Relaxed structures from a DFT study of these cases:
- an O vacancy near the interface of amorphous Al2O3 on amorphous InGaZn4O7
- an O vacancy with added 2 F near the interface of amorphous Al2O3 on amorphous InGaZn4O7

They can include metastable forms and reference structures, such as a clean host or a free molecule. Learned potentials proposed many of the starting structures, and made any amorphous part.

A periodic cell (Al52F2Ga11In11O154Zn44), relaxed in r2SCAN:
274
Lattice="11 0 0 0 11 0 0 0 25.5228" pbc="T T T"
Al 3.604 1.331 0.048
Zn 3.581 4.355 0.104
Zn 0.55 1.338 0.214
O 5.524 3.87 0.203
O 8.574 7.761 0.205
Zn 2.288 6.901 0.295
Zn 5.081 8.615 0.334
Al 10.667 4.582 0.404
Ga 6.598 0.47 0.532
Zn 10.515 7.839 0.569
O 6.972 9.7 0.568
In 7.545 5.817 0.665
O 3.191 8.787 0.765
Zn 8.604 2.251 1.447
O 5.983 7.205 1.421
O 2.99 5.595 1.454
O 3.951 1.83 1.709
O 10.42 1.532 1.847
O 6.852 1.327 2.137
O 7.769 3.935 2.072
O 0.848 7.575 2.147
In 7.727 8.439 2.131
O 10.835 4.474 2.19
In 5.708 3.174 2.293
Zn 4.462 6.512 2.396
Zn 1.361 5.694 2.594
O 8.62 6.559 2.556
Zn 2.357 8.864 2.612
Zn 10.726 10.86 2.789
O 9.536 9.336 2.961
O 1.677 10.65 3.029
Ga 3.047 0.931 3.068
Zn 0.321 2.753 3.185
O 4.864 4.863 3.328
In 8.935 4.795 3.641
Zn 10.488 7.685 3.59
O 3.791 7.904 3.624
O 6.952 9.584 3.658
O 2.156 2.416 3.809
O 4.396 10.967 3.845
Zn 6.301 0.612 3.878
O 5.486 2.503 4.393
Zn 5.263 8.947 4.443
O 1.959 5.457 4.456
Ga 8.649 10.016 4.603
O 10.194 3.344 4.729
In 3.424 3.827 4.681
O 10.288 0.157 4.785
Zn 5.74 5.735 4.833
O 0.924 8.371 4.887
O 9.945 6.291 5.024
Zn 2.606 7.298 5.08
Zn 1.022 10.316 5.214
O 7.564 4.998 5.285
O 7.683 0.444 5.359
O 6.354 7.372 5.556
Zn 4.3 0.503 5.725
In 0.378 4.817 5.743
O 8.924 8.632 5.792
Zn 9.443 1.583 5.907
Ga 8.128 6.853 5.901
O 4.651 4.653 6.102
O 2.443 0.227 6.183
In 6.456 3.232 6.189
O 5.111 9.76 6.206
O 1.85 3.578 6.64
In 10.745 7.951 6.631
O 3.276 7.748 6.824
Zn 6.672 10.808 6.923
O 5.409 1.46 7.042
Zn 1.541 1.651 7.015
O 8.206 2.46 7.155
Zn 5.355 8.154 7.237
O 0.593 6.159 7.41
Zn 2.804 9.599 7.438
O 0.765 9.508 7.48
O 10.722 1.501 7.577
O 8.757 6.886 7.719
Zn 4.689 5.112 7.982
O 6.257 4.039 8.219
Zn 2.373 6.782 8.195
O 6.781 9.632 8.446
Zn 9.715 2.874 8.54
Ga 1.989 3.839 8.503
O 5.596 6.762 8.524
Zn 4.258 1.197 8.582
Zn 0.052 10.872 8.631
Zn 7.012 2.351 8.797
Zn 7.299 5.63 8.848
O 2.574 2.122 8.863
Zn 10.241 5.719 8.902
O 3.86 10.314 8.92
O 3.12 5.13 9.118
In 8.371 8.507 9.143
O 8.793 4.478 9.338
O 0.401 4.02 9.382
O 9.516 10.162 9.681
O 2.386 7.749 9.804
O 5.706 1.411 9.941
O 8.583 2.058 10.088
Zn 5.708 10.241 10.077
O 10.426 7.16 10.186
O 1.175 10.997 10.242
O 7.52 7.08 10.397
Zn 5.513 7.29 10.379
In 2.853 9.623 10.688
Ga 8.556 0.379 10.82
In 2.163 1.718 10.957
Ga 1.08 7.272 10.971
Ga 8.427 3.707 11.103
Zn 3.479 5.129 11.218
O 4.772 8.855 11.233
Zn 0.397 4.449 11.334
Ga 5.415 2.5 11.39
O 6.61 3.929 11.36
Zn 10.791 9.996 11.368
O 7.165 10.396 11.371
O 3.708 3.207 11.452
Zn 8.968 6.953 11.696
O 3.495 0.336 11.808
O 9.599 4.985 11.83
O 4.95 6.158 11.939
O 1.704 5.805 12.011
O 1.181 8.805 11.966
O 0.706 2.701 12.094
O 9.779 0.415 12.186
O 9.368 8.655 12.574
Zn 6.482 5.339 12.779
O 8.478 2.689 12.895
Zn 4.771 7.876 12.973
Zn 7.719 9.589 13.031
O 5.643 1.67 13.146
Ga 10.188 1.993 13.065
Al 4.102 0.602 13.415
O 8.001 6.284 13.629
Zn 10.963 8.541 13.604
Zn 9.675 5.362 13.787
O 3.047 7.596 13.845
Zn 1.559 2.864 14.032
Al 2.045 6.142 13.979
Ga 7.136 2.451 14.131
Zn 4.352 3.302 14.105
O 6.329 8.372 14.105
O 3.145 1.777 14.202
O 2.804 4.531 14.204
O 0.264 6.7 14.248
O 0.193 1.379 14.406
O 10.627 3.863 14.358
O 6.216 4.111 14.352
O 4.226 10.079 14.352
O 1.208 9.596 14.62
O 7.262 10.63 14.648
Al 2.849 8.992 14.901
Al 7.571 7.391 14.981
Al 5.774 9.835 15.293
Al 0.46 10.998 15.359
O 7.824 1.902 15.774
O 8.998 8.036 15.802
Al 8.2 0.199 15.994
O 4.448 5.796 16.037
O 1.931 6.098 15.986
O 9.863 10.579 16.048
Al 10.792 3.878 16.079
Al 3.057 4.566 16.142
Al 5.977 4.858 16.059
Al 0.311 6.775 16.076
O 4.579 3.285 16.178
O 1.541 3.429 16.243
O 6.939 6.425 16.288
O 5.374 0.234 16.602
O 1.565 0.407 16.556
O 10.168 5.52 16.607
O 3.142 8.496 16.557
O 6.177 8.875 16.717
O 7.474 4.19 16.909
O 0.384 8.27 17.03
Al 9.795 9.052 16.963
Al 1.804 1.972 17.138
Al 4.882 1.833 17.183
O 9.915 2.9 17.171
Al 3.551 6.684 17.386
Al 8 2.589 17.501
Al 8.599 5.389 17.534
O 7.775 10.892 17.687
O 3.158 4.849 17.933
Al 6.537 7.538 17.878
Al 1.96 8.85 17.852
O 3.341 1.594 18.022
Al 6.066 10.197 18.002
O 6.215 2.479 18.219
O 5.047 6.747 18.498
O 7.851 6.56 18.623
O 2.404 7.329 18.639
O 1.009 2.146 18.742
O 9.526 9.38 18.691
F 4.127 9.598 18.883
O 1.592 10.214 18.882
O 8.827 1.809 18.983
Al 10.263 2.889 19.017
O 9.194 4.449 19.061
Al 8.903 0.056 19.236
Al 2.238 0.832 19.206
O 6.397 8.877 19.182
F 5.648 0.379 19.343
Al 2.867 4.466 19.568
Al 5.785 3.147 19.777
O 1.268 5.158 19.988
O 3.982 3.165 20.126
O 6.481 4.757 20.095
Al 5.304 6.085 20.121
Al 9.951 8.384 20.059
Al 8.261 5.516 20.162
O 0.662 8.316 20.332
Al 4.936 8.831 20.35
O 10.533 0.183 20.44
Al 2.012 7.055 20.355
O 9.448 6.825 20.507
Al 0.999 10.053 20.619
O 7.837 10.875 20.638
O 3.687 5.651 20.674
O 10.684 2.97 20.837
O 2.204 0.454 20.902
O 3.227 8.364 21.028
Al 6.243 0.431 21.055
O 5.903 2.148 21.226
O 5.795 7.342 21.219
Al 0.677 4.311 21.393
O 9.427 9.055 21.628
O 5.19 10.117 21.564
Al 10.74 1.437 21.729
Al 4.204 2.669 21.892
O 2.28 3.718 22.092
O 8.364 5.484 22.057
O 1.822 6.521 22.128
Al 9.017 7.249 22.204
Al 8.531 10.494 22.224
O 0.862 10.055 22.519
O 9.243 1.19 22.613
Al 3.311 5.344 22.574
Al 2.287 0.34 22.679
O 3.9 1.17 22.797
Al 2.979 8.075 22.763
O 4.717 4.104 22.864
O 10.833 4.702 22.948
O 6.828 0.332 22.96
O 1.018 1.648 23.037
Al 5.95 7.265 23.069
O 7.647 7.855 23.088
O 4.191 6.838 23.214
O 10.416 7.424 23.313
Al 5.014 10.563 23.346
Al 8.98 4.537 23.367
O 7.545 3.373 23.462
Al 10.615 9.216 23.526
O 3.228 9.844 23.505
Al 7.871 1.654 23.597
Al 0.807 6.312 23.661
Al 1.62 3.286 23.827
O 8.981 9.93 23.902
Al 6.04 4.23 24.037
O 5.734 8.907 24.041
O 2.28 5.093 24.135
O 1.894 7.858 24.19
O 6.479 5.901 24.251
Al 7.707 8.87 24.564
O 3 2.737 24.804
Al 2.095 9.54 25.033
O 5.029 0.405 25.068
O 9.083 4.746 25.14
O 0.396 3.176 25.183
O 0.281 9.468 25.214
O 7.99 1.422 25.309
O 2.153 0.303 25.481
O 0.356 6.126 25.455

A periodic cell (Al52F2Ga11In11O154Zn44, charge +1, net moment 1 μB), relaxed in r2SCAN:
274
Lattice="11 0 0 0 11 0 0 0 25.5228" pbc="T T T"
O 2.173 0.305 0.025
Al 3.616 1.334 0.053
Zn 3.57 4.372 0.063
Zn 0.56 1.326 0.222
O 5.52 3.897 0.191
O 8.57 7.761 0.194
Zn 2.3 6.925 0.325
Zn 5.092 8.623 0.34
Al 10.688 4.564 0.363
Ga 6.612 0.484 0.518
Zn 10.528 7.876 0.49
O 6.973 9.711 0.573
In 7.556 5.817 0.664
O 3.214 8.818 0.779
Zn 8.61 2.279 1.435
O 6.003 7.204 1.428
O 2.998 5.592 1.456
O 3.968 1.843 1.712
O 10.423 1.546 1.848
O 6.859 1.345 2.126
O 7.765 3.96 2.078
O 0.863 7.599 2.123
In 7.742 8.451 2.125
O 10.855 4.462 2.158
In 5.707 3.19 2.281
Zn 4.469 6.512 2.388
Zn 1.355 5.705 2.579
O 8.664 6.589 2.575
Zn 2.372 8.875 2.611
Zn 10.725 10.878 2.787
O 9.544 9.352 2.972
Ga 3.056 0.942 3.06
O 1.682 10.659 3.058
Zn 0.33 2.768 3.182
O 4.874 4.871 3.342
In 8.943 4.811 3.641
Zn 10.492 7.677 3.555
O 3.805 7.903 3.634
O 6.964 9.594 3.668
O 2.164 2.42 3.814
O 4.405 10.972 3.848
Zn 6.318 0.614 3.858
O 5.498 2.493 4.391
Zn 5.272 8.951 4.437
O 1.956 5.475 4.456
Ga 8.668 10.016 4.611
O 10.199 3.363 4.728
In 3.417 3.849 4.67
O 10.301 0.167 4.794
Zn 5.737 5.76 4.846
O 0.943 8.379 4.879
O 9.95 6.314 5.045
Zn 2.623 7.31 5.094
Zn 1.063 10.333 5.164
O 7.563 5.019 5.283
O 7.698 0.45 5.369
O 6.351 7.389 5.598
Zn 4.313 0.534 5.714
In 0.381 4.836 5.751
O 8.92 8.651 5.827
Zn 9.447 1.58 5.912
Ga 8.134 6.864 5.921
O 4.654 4.648 6.103
O 2.459 0.238 6.189
In 6.461 3.244 6.163
O 5.106 9.772 6.202
O 1.845 3.585 6.646
In 10.759 7.97 6.614
O 3.31 7.757 6.855
Zn 6.677 10.807 6.919
Zn 1.53 1.658 7
O 5.422 1.46 7.054
O 8.204 2.475 7.146
Zn 5.376 8.19 7.271
O 0.6 6.184 7.423
Zn 2.799 9.614 7.44
O 0.787 9.5 7.503
O 10.713 1.501 7.575
O 8.742 6.882 7.743
Zn 4.687 5.109 7.978
O 6.272 4.051 8.209
Zn 2.366 6.8 8.223
O 6.735 9.56 8.415
Zn 9.727 2.887 8.543
Ga 1.99 3.837 8.508
O 5.605 6.752 8.526
Zn 4.246 1.196 8.582
Zn 0.056 10.868 8.634
Zn 7.003 2.348 8.777
O 2.565 2.114 8.87
Zn 7.311 5.633 8.852
Zn 10.253 5.742 8.922
O 3.871 10.304 8.932
O 3.125 5.13 9.118
In 8.376 8.5 9.172
O 8.799 4.488 9.336
O 0.398 4.026 9.38
O 9.508 10.169 9.663
O 2.367 7.742 9.847
O 5.708 1.399 9.93
O 8.565 2.06 10.058
Zn 5.691 10.225 10.069
O 10.415 7.176 10.223
O 1.167 10.984 10.254
O 7.521 7.068 10.419
Zn 5.515 7.271 10.392
In 2.842 9.616 10.7
Ga 8.553 0.389 10.8
In 2.156 1.707 10.972
Ga 1.062 7.284 11.028
Ga 8.42 3.699 11.097
Zn 3.461 5.113 11.225
O 4.773 8.842 11.238
O 6.598 3.922 11.335
Zn 0.407 4.428 11.341
O 7.186 10.336 11.31
Ga 5.41 2.487 11.383
Zn 10.778 10.009 11.403
O 3.705 3.191 11.464
Zn 8.971 6.953 11.742
O 3.496 0.316 11.814
O 9.606 4.961 11.824
O 4.936 6.149 11.935
O 1.698 5.791 12.016
O 1.184 8.826 12.025
O 0.722 2.694 12.115
O 9.753 0.442 12.176
O 9.399 8.67 12.611
Zn 6.462 5.311 12.768
O 8.461 2.682 12.863
Zn 4.753 7.853 12.983
Zn 7.739 9.588 13.012
O 5.646 1.638 13.118
Ga 10.192 2.015 13.091
Al 4.126 0.549 13.417
O 7.993 6.24 13.603
Zn 0.003 8.597 13.675
Zn 9.653 5.269 13.784
O 3.023 7.549 13.857
Al 2.001 6.092 13.985
Ga 7.121 2.45 14.099
Zn 1.585 2.741 14.115
Zn 4.321 3.268 14.098
O 6.342 8.352 14.093
O 2.762 4.467 14.195
O 0.2 6.679 14.168
O 0.248 1.245 14.326
O 3.189 1.687 14.271
O 6.175 4.089 14.339
O 10.559 3.727 14.369
O 4.241 10.018 14.369
O 7.243 10.656 14.596
O 1.257 9.616 14.812
Al 2.876 8.921 14.942
Al 7.556 7.327 14.966
Al 5.815 9.801 15.268
Al 0.418 0.017 15.482
O 7.849 1.926 15.726
O 9.025 7.87 15.799
Al 8.216 0.227 15.922
O 1.798 6.019 15.923
O 9.787 10.438 15.924
O 4.366 5.741 16.047
Al 0.161 6.703 15.989
Al 10.779 3.778 16.095
Al 2.968 4.518 16.139
Al 5.913 4.805 16.064
O 1.532 3.318 16.246
O 4.56 3.259 16.178
O 6.825 6.398 16.245
O 10.092 5.414 16.536
O 5.402 0.187 16.612
O 3.132 8.419 16.601
O 6.389 8.912 16.694
O 0.994 0.686 16.919
O 7.43 4.166 16.936
O 0.278 8.139 17.029
Al 9.722 8.982 16.951
Al 4.868 1.802 17.134
O 9.888 2.862 17.235
Al 1.715 2.09 17.524
Al 7.988 2.547 17.517
Al 8.565 5.371 17.522
Al 3.548 6.567 17.452
O 7.862 0.058 17.669
Al 6.498 7.514 17.841
Al 1.817 8.611 17.802
O 3.08 4.79 17.941
O 3.336 1.42 18.003
Al 6.259 10.245 17.97
O 6.181 2.432 18.186
O 5.026 6.733 18.503
O 7.832 6.596 18.557
O 2.393 7.228 18.65
O 9.516 9.436 18.671
O 1.623 10.083 18.713
O 1.139 2.956 18.932
F 4.075 9.724 18.951
Al 3.01 0.081 19.103
O 8.803 1.93 19.096
Al 10.226 3.088 19.098
O 9.18 4.569 19.073
O 6.32 8.887 19.137
Al 9 0.171 19.255
F 5.666 0.361 19.331
Al 2.54 4.24 19.511
Al 5.748 3.152 19.721
O 6.444 4.759 20.046
O 3.958 3.144 20.094
O 1.135 5.311 20.074
Al 5.187 6.01 20.119
Al 9.951 8.444 20.055
Al 8.184 5.596 20.151
O 10.622 0.294 20.332
O 0.672 8.338 20.263
Al 2.01 6.981 20.369
Al 5.015 8.752 20.428
O 9.328 6.939 20.493
Al 1.008 10.094 20.499
O 3.571 5.592 20.647
O 7.879 10.864 20.613
O 2.423 0.241 20.742
O 10.541 3.064 20.94
O 3.296 8.319 21.003
Al 6.292 0.442 21.053
O 5.934 2.155 21.171
O 5.82 7.259 21.192
Al 0.578 4.394 21.438
O 5.254 10.099 21.557
Al 10.736 1.487 21.703
O 9.519 9.14 21.654
Al 4.256 2.656 21.833
O 8.352 5.519 22.044
O 2.194 3.776 22.056
O 1.828 6.603 22.173
Al 9.023 7.271 22.213
Al 8.512 10.499 22.245
O 0.9 10.072 22.413
Al 2.344 0.294 22.542
Al 3.283 5.337 22.533
O 9.269 1.167 22.608
O 3.933 1.157 22.721
O 4.706 4.092 22.833
Al 2.979 8.057 22.753
O 6.848 0.355 22.938
O 1.098 1.621 22.908
O 10.786 4.803 22.99
O 7.639 7.912 23.042
Al 5.961 7.245 23.062
O 4.206 6.821 23.193
O 10.421 7.466 23.319
Al 5.025 10.566 23.339
O 7.543 3.382 23.441
Al 8.953 4.574 23.364
Al 10.622 9.27 23.438
O 3.24 9.854 23.482
Al 7.901 1.673 23.587
Al 0.81 6.34 23.683
Al 1.656 3.253 23.78
O 8.973 9.945 23.914
Al 6.029 4.233 24.015
O 5.738 8.906 24.044
O 2.284 5.082 24.126
O 6.516 5.898 24.225
O 1.928 7.872 24.228
Al 7.706 8.879 24.56
O 3.026 2.721 24.77
O 5.044 0.426 25.045
Al 2.115 9.563 25.026
O 0.397 3.143 25.113
O 9.078 4.731 25.148
O 0.293 9.519 25.143
O 8.003 1.441 25.3
O 0.359 6.132 25.462

A periodic cell (Al52F2Ga11In11O154Zn44, charge +2), relaxed in r2SCAN:
274
Lattice="11 0 0 0 11 0 0 0 25.5228" pbc="T T T"
O 2.18 0.301 0.043
Al 3.622 1.332 0.056
Zn 3.578 4.358 0.071
Zn 0.566 1.328 0.213
O 5.525 3.894 0.191
O 8.577 7.766 0.204
Zn 2.348 6.889 0.268
Zn 5.1 8.628 0.343
Al 10.694 4.569 0.364
Ga 6.62 0.49 0.513
Zn 10.543 7.878 0.489
O 6.976 9.715 0.579
In 7.563 5.828 0.661
O 3.219 8.804 0.774
Zn 8.615 2.292 1.424
O 6.013 7.21 1.445
O 3.006 5.592 1.46
O 3.976 1.845 1.717
O 10.428 1.555 1.846
O 6.87 1.349 2.122
O 7.77 3.976 2.073
O 0.848 7.61 2.138
In 7.747 8.464 2.13
O 10.855 4.47 2.163
In 5.718 3.193 2.275
Zn 4.475 6.511 2.391
Zn 1.354 5.725 2.566
O 8.68 6.613 2.605
Zn 2.369 8.863 2.591
Zn 10.72 10.885 2.77
O 9.542 9.366 2.989
Ga 3.057 0.944 3.055
O 1.684 10.656 3.058
Zn 0.328 2.776 3.18
O 4.872 4.865 3.349
In 8.943 4.816 3.641
Zn 10.475 7.669 3.554
O 3.806 7.906 3.638
O 6.966 9.617 3.683
O 2.162 2.415 3.822
Zn 6.325 0.618 3.852
O 4.403 10.979 3.862
O 5.536 2.479 4.381
Zn 5.275 8.948 4.429
O 1.948 5.488 4.457
Ga 8.681 10.02 4.623
O 10.194 3.364 4.736
In 3.399 3.865 4.663
O 10.31 0.178 4.798
Zn 5.736 5.759 4.848
O 0.942 8.388 4.891
O 9.944 6.323 5.067
Zn 2.622 7.322 5.097
Zn 1.088 10.343 5.11
O 7.56 5.02 5.285
O 7.716 0.462 5.385
O 6.348 7.389 5.603
Zn 4.305 0.527 5.724
In 0.376 4.842 5.753
Zn 9.448 1.578 5.918
Ga 8.135 6.864 5.925
O 8.912 8.664 5.853
In 6.463 3.242 6.149
O 4.656 4.628 6.1
O 2.45 0.219 6.2
O 5.121 9.771 6.198
O 1.837 3.581 6.643
In 10.761 7.979 6.616
O 3.321 7.765 6.866
Zn 6.681 10.806 6.92
Zn 1.523 1.654 6.989
O 5.42 1.455 7.055
O 8.202 2.473 7.151
Zn 5.372 8.193 7.274
O 0.602 6.189 7.428
Zn 2.772 9.609 7.461
O 10.704 1.495 7.572
O 0.788 9.463 7.573
O 8.726 6.873 7.752
Zn 4.685 5.096 7.973
O 6.283 4.051 8.2
Zn 2.362 6.801 8.228
O 6.713 9.545 8.414
Ga 1.987 3.83 8.504
O 5.605 6.741 8.518
Zn 4.239 1.198 8.584
Zn 9.738 2.888 8.556
Zn 0.046 10.867 8.64
Zn 7.001 2.346 8.776
O 2.552 2.103 8.867
Zn 7.312 5.631 8.851
Zn 10.253 5.745 8.92
O 3.866 10.301 8.941
O 3.126 5.122 9.11
In 8.373 8.494 9.171
O 8.798 4.489 9.34
O 0.393 4.021 9.376
O 9.493 10.17 9.66
O 5.707 1.399 9.927
O 2.384 7.725 9.865
O 8.56 2.059 10.054
Zn 5.678 10.222 10.069
O 10.409 7.174 10.228
O 1.152 10.98 10.267
O 7.513 7.064 10.417
Zn 5.505 7.261 10.387
In 2.832 9.608 10.711
Ga 8.54 0.389 10.794
In 2.153 1.704 10.976
Ga 1.058 7.277 11.03
Ga 8.413 3.694 11.103
Zn 3.455 5.111 11.223
O 4.775 8.838 11.234
O 6.59 3.923 11.329
Zn 0.403 4.421 11.34
O 7.177 10.326 11.3
Ga 5.404 2.486 11.383
Zn 10.764 10.005 11.41
O 3.698 3.189 11.452
Zn 8.964 6.945 11.741
O 3.496 0.31 11.81
O 9.603 4.953 11.825
O 4.933 6.15 11.931
O 1.693 5.784 12.013
O 1.173 8.824 12.023
O 0.713 2.686 12.111
O 9.731 0.436 12.177
O 9.397 8.675 12.603
Zn 6.459 5.307 12.769
O 8.454 2.678 12.859
Zn 4.757 7.85 12.988
Zn 7.735 9.592 13.012
O 5.64 1.637 13.115
Ga 10.186 2.011 13.092
Al 4.123 0.543 13.416
O 7.996 6.239 13.594
Zn 10.998 8.593 13.681
Zn 9.652 5.257 13.785
O 3.021 7.544 13.85
Al 1.995 6.086 13.98
Ga 7.116 2.445 14.099
Zn 1.579 2.736 14.116
Zn 4.32 3.263 14.107
O 6.349 8.357 14.086
O 2.758 4.46 14.19
O 0.19 6.674 14.155
O 0.253 1.223 14.31
O 3.183 1.683 14.267
O 6.173 4.087 14.338
O 10.558 3.709 14.368
O 4.242 10.012 14.368
O 7.24 10.668 14.587
O 1.256 9.607 14.816
Al 2.877 8.912 14.942
Al 7.557 7.325 14.963
Al 5.819 9.806 15.269
Al 0.412 0.006 15.482
O 7.853 1.931 15.721
O 9.04 7.85 15.788
Al 8.215 0.23 15.918
O 1.783 6.012 15.909
O 9.779 10.426 15.914
O 4.356 5.734 16.049
Al 0.145 6.705 15.981
Al 10.779 3.77 16.098
Al 2.954 4.519 16.134
Al 5.914 4.804 16.066
O 1.53 3.309 16.244
O 4.556 3.258 16.179
O 6.794 6.408 16.227
O 10.094 5.404 16.53
O 5.403 0.184 16.61
O 3.133 8.407 16.599
O 6.421 8.921 16.688
O 0.973 0.688 16.921
O 7.434 4.172 16.939
Al 9.716 8.975 16.95
O 0.276 8.136 17.027
Al 4.866 1.8 17.135
O 9.886 2.862 17.241
Al 1.713 2.085 17.529
Al 7.985 2.541 17.52
Al 8.589 5.352 17.539
Al 3.552 6.575 17.453
O 7.865 0.08 17.668
Al 6.504 7.511 17.832
Al 1.813 8.608 17.801
O 3.068 4.798 17.936
O 3.333 1.413 17.998
Al 6.27 10.249 17.97
O 6.18 2.434 18.182
O 7.842 6.594 18.539
O 5.031 6.73 18.498
O 2.395 7.229 18.651
O 9.509 9.441 18.665
O 1.623 10.09 18.7
O 1.143 2.958 18.932
F 4.073 9.713 18.949
Al 3.02 0.077 19.104
O 8.799 1.939 19.106
Al 10.229 3.086 19.108
O 9.192 4.573 19.087
O 6.319 8.885 19.129
Al 9.002 0.179 19.258
F 5.659 0.359 19.328
Al 2.542 4.242 19.517
Al 5.754 3.155 19.72
O 6.45 4.763 20.043
O 3.962 3.148 20.09
O 1.137 5.313 20.074
Al 5.191 6.012 20.12
Al 9.947 8.453 20.051
Al 8.185 5.6 20.155
O 10.624 0.299 20.327
O 0.671 8.345 20.252
Al 2.01 6.982 20.37
Al 5.016 8.753 20.428
O 9.317 6.951 20.489
Al 1.006 10.1 20.5
O 3.574 5.594 20.645
O 7.877 10.862 20.61
O 2.425 0.238 20.739
O 10.549 3.064 20.946
O 3.294 8.321 21.001
Al 6.292 0.444 21.053
O 5.937 2.157 21.168
O 5.822 7.262 21.192
Al 0.582 4.398 21.441
O 5.255 10.1 21.555
Al 10.74 1.487 21.707
O 9.523 9.146 21.654
Al 4.261 2.66 21.832
O 8.358 5.524 22.045
O 2.198 3.782 22.06
O 1.828 6.603 22.172
Al 9.023 7.277 22.212
Al 8.51 10.501 22.245
O 0.901 10.076 22.41
Al 2.349 0.296 22.54
Al 3.288 5.34 22.534
O 9.27 1.167 22.605
O 3.937 1.16 22.718
Al 2.979 8.065 22.749
O 4.71 4.096 22.832
O 6.849 0.359 22.936
O 1.103 1.622 22.912
O 10.791 4.808 22.993
O 7.642 7.913 23.046
Al 5.962 7.25 23.064
O 4.206 6.829 23.194
O 10.42 7.471 23.32
Al 5.029 10.569 23.339
O 7.547 3.388 23.441
Al 8.957 4.578 23.365
Al 10.623 9.277 23.439
O 3.242 9.858 23.484
Al 7.904 1.678 23.583
Al 0.803 6.345 23.678
Al 1.66 3.255 23.782
O 8.974 9.949 23.915
Al 6.034 4.237 24.015
O 5.743 8.911 24.047
O 2.295 5.089 24.133
O 6.514 5.903 24.231
O 1.924 7.879 24.22
Al 7.711 8.882 24.563
O 3.027 2.718 24.773
O 5.05 0.427 25.047
Al 2.118 9.563 25.029
O 0.401 3.148 25.116
O 0.296 9.527 25.144
O 9.084 4.74 25.15
O 8.009 1.446 25.296
O 0.372 6.136 25.465
